Relaxed structures: Au(111) on Ga2O3(01−12) (corundum structure)

The metal film is strained to fit the substrate, and the learned potential PET-MAD placed it. DFT then relaxed the substrate's upper half and the film's two nearest planes, with the rest of the film rigid.

The strained film alone (40 Au atoms), relaxed in r2SCAN+rVV10:
40
Lattice="0 5.311 0 -14.9234 0 0 0 0 29.5981" pbc="T T F"
Au -12.463 2.516 17.114
Au -9.518 2.532 17.12
Au -6.491 2.537 17.122
Au -3.487 2.541 17.119
Au -0.477 2.5 17.123
Au -13.966 5.197 17.119
Au -10.963 5.189 17.123
Au -7.937 5.189 17.12
Au -4.989 5.175 17.113
Au -2.043 5.156 17.124
Au -13.946 1.608 19.377
Au -10.968 1.613 19.371
Au -7.986 1.62 19.356
Au -4.995 1.612 19.356
Au -2.011 1.607 19.359
Au -12.457 4.267 19.355
Au -9.465 4.276 19.356
Au -6.483 4.268 19.37
Au -3.505 4.266 19.374
Au -0.518 4.261 19.36
Au -12.457 0.704 21.595
Au -9.473 0.704 21.595
Au -6.488 0.704 21.595
Au -3.503 0.704 21.595
Au -0.519 0.704 21.595
Au -13.95 3.359 21.595
Au -10.965 3.359 21.595
Au -7.98 3.359 21.595
Au -4.996 3.359 21.595
Au -2.011 3.359 21.595
Au -12.457 2.474 23.962
Au -9.473 2.474 23.962
Au -6.488 2.474 23.962
Au -3.503 2.474 23.962
Au -0.519 2.474 23.962
Au -13.95 5.13 23.962
Au -10.965 5.13 23.962
Au -7.98 5.13 23.962
Au -4.996 5.13 23.962
Au -2.011 5.13 23.962

The substrate's slab alone (36 Ga and 54 O atoms), relaxed in r2SCAN+rVV10:
90
Lattice="0 5.311 0 -14.9234 0 0 0 0 29.5981" pbc="T T F"
O -14.185 1.563 5.5
O -9.21 1.563 5.5
O -4.236 1.563 5.5
O -13.178 4.218 5.5
O -8.204 4.218 5.5
O -3.229 4.218 5.5
Ga -12.602 0.678 5.912
Ga -7.628 0.678 5.912
Ga -2.653 0.678 5.912
Ga -14.761 3.334 5.912
Ga -9.786 3.334 5.912
Ga -4.812 3.334 5.912
O -11.475 2.147 6.481
O -6.5 2.147 6.481
O -1.526 2.147 6.481
O -10.914 4.802 6.48
O -5.939 4.802 6.48
O -0.965 4.802 6.48
Ga -9.988 0.983 7.292
Ga -5.013 0.983 7.292
Ga -0.039 0.983 7.292
Ga -12.4 3.638 7.292
Ga -7.426 3.638 7.292
Ga -2.451 3.638 7.292
O -13.213 0.244 7.727
O -8.238 0.244 7.727
O -3.264 0.244 7.727
O -14.15 2.899 7.727
O -9.175 2.899 7.727
O -4.201 2.899 7.727
O -10.716 1.14 9.079
O -5.742 1.14 9.079
O -0.767 1.14 9.079
O -11.67 3.795 9.079
O -6.696 3.795 9.079
O -1.721 3.795 9.079
Ga -12.44 0.375 9.455
Ga -7.466 0.375 9.455
Ga -2.491 0.375 9.455
Ga -14.921 3.031 9.455
Ga -9.947 3.031 9.455
Ga -4.972 3.031 9.455
O -13.413 1.841 10.206
O -8.438 1.841 10.206
O -3.464 1.841 10.206
O -13.947 4.496 10.206
O -8.972 4.496 10.206
O -3.998 4.496 10.206
Ga -14.921 0.653 10.953
Ga -9.947 0.653 10.953
Ga -4.972 0.653 10.953
Ga -12.441 3.308 10.954
Ga -7.466 3.308 10.954
Ga -2.492 3.308 10.954
O -10.717 2.545 11.328
O -5.742 2.545 11.328
O -0.768 2.545 11.328
O -11.67 5.2 11.328
O -6.696 5.2 11.328
O -1.721 5.2 11.328
O -14.151 0.784 12.68
O -9.176 0.784 12.68
O -4.202 0.784 12.68
O -13.212 3.44 12.68
O -8.238 3.44 12.68
O -3.263 3.44 12.68
Ga -12.401 0.047 13.114
Ga -7.427 0.047 13.114
Ga -2.452 0.047 13.114
Ga -9.988 2.702 13.114
Ga -5.014 2.702 13.114
Ga -0.039 2.702 13.114
O -11.475 1.538 13.925
O -6.501 1.538 13.925
O -1.526 1.538 13.925
O -10.914 4.193 13.926
O -5.94 4.193 13.926
O -0.965 4.193 13.926
Ga -14.762 0.351 14.493
Ga -9.787 0.351 14.493
Ga -4.813 0.351 14.493
Ga -12.602 3.007 14.493
Ga -7.628 3.007 14.493
Ga -2.653 3.007 14.493
O -14.186 2.124 14.905
O -9.212 2.124 14.905
O -4.237 2.124 14.905
O -13.178 4.779 14.905
O -8.204 4.779 14.905
O -3.229 4.779 14.905

The strained film alone (40 Au atoms), relaxed in r2SCAN+rVV10:
40
Lattice="0 5.311 0 -14.9234 0 0 0 0 29.5981" pbc="T T F"
Au -12.466 2.056 17.456
Au -9.482 2.056 17.456
Au -6.497 2.056 17.456
Au -3.512 2.056 17.456
Au -0.527 2.056 17.456
Au -13.959 4.711 17.456
Au -10.974 4.711 17.456
Au -7.989 4.711 17.456
Au -5.004 4.711 17.456
Au -2.02 4.711 17.456
Au -13.957 1.14 19.697
Au -10.973 1.14 19.697
Au -7.988 1.14 19.697
Au -5.003 1.14 19.697
Au -2.019 1.14 19.697
Au -12.465 3.795 19.697
Au -9.48 3.795 19.697
Au -6.496 3.795 19.697
Au -3.511 3.795 19.697
Au -0.526 3.795 19.697
Au -12.462 0.232 21.926
Au -9.477 0.232 21.926
Au -6.493 0.232 21.926
Au -3.508 0.232 21.926
Au -0.523 0.232 21.926
Au -13.954 2.887 21.926
Au -10.97 2.887 21.926
Au -7.985 2.887 21.926
Au -5 2.887 21.926
Au -2.016 2.887 21.926
Au -12.462 2.002 24.293
Au -9.477 2.002 24.293
Au -6.493 2.002 24.293
Au -3.508 2.002 24.293
Au -0.523 2.002 24.293
Au -13.954 4.657 24.293
Au -10.97 4.657 24.293
Au -7.985 4.657 24.293
Au -5 4.657 24.293
Au -2.016 4.657 24.293
